Relaxed crystal structures

YFe2Ga (Pmma), relaxed in r2SCAN:
{"group": "Pmma", "cell": {"a": 5.022, "b": 3.951, "c": 6.903}, "sites": [["Y", "2e", 0.25, 0, 0.3181], ["Fe", "2b", 0, 0.5, 0], ["Fe", "2e", 0.25, 0, 0.9038], ["Ga", "2f", 0.25, 0.5, 0.6732]]}

Fe2NiB (Pnma), relaxed in r2SCAN:
{"group": "Pnma", "cell": {"a": 5.316, "b": 6.586, "c": 4.466}, "sites": [["Fe", "8d", 0.1766, 0.0607, 0.1543], ["Ni", "4c", 0.0257, 0.25, 0.6296], ["B", "4c", 0.3733, 0.25, 0.4585]]}

Fe2Ni (P-3m1), relaxed in r2SCAN:
{"group": "P-3m1", "cell": {"a": 2.538, "c": 6.198}, "sites": [["Ni", "1a", 0, 0, 0], ["Fe", "2d", "1/3", "2/3", 0.3278]]}

Fe2MnAl (Fm-3m), no spin, relaxed in r2SCAN:
{"group": "Fm-3m", "cell": {"a": 5.572}, "sites": [["Fe", "8c", 0.25, 0.25, 0.25], ["Mn", "4a", 0, 0, 0], ["Al", "4b", 0.5, 0.5, 0.5]]}
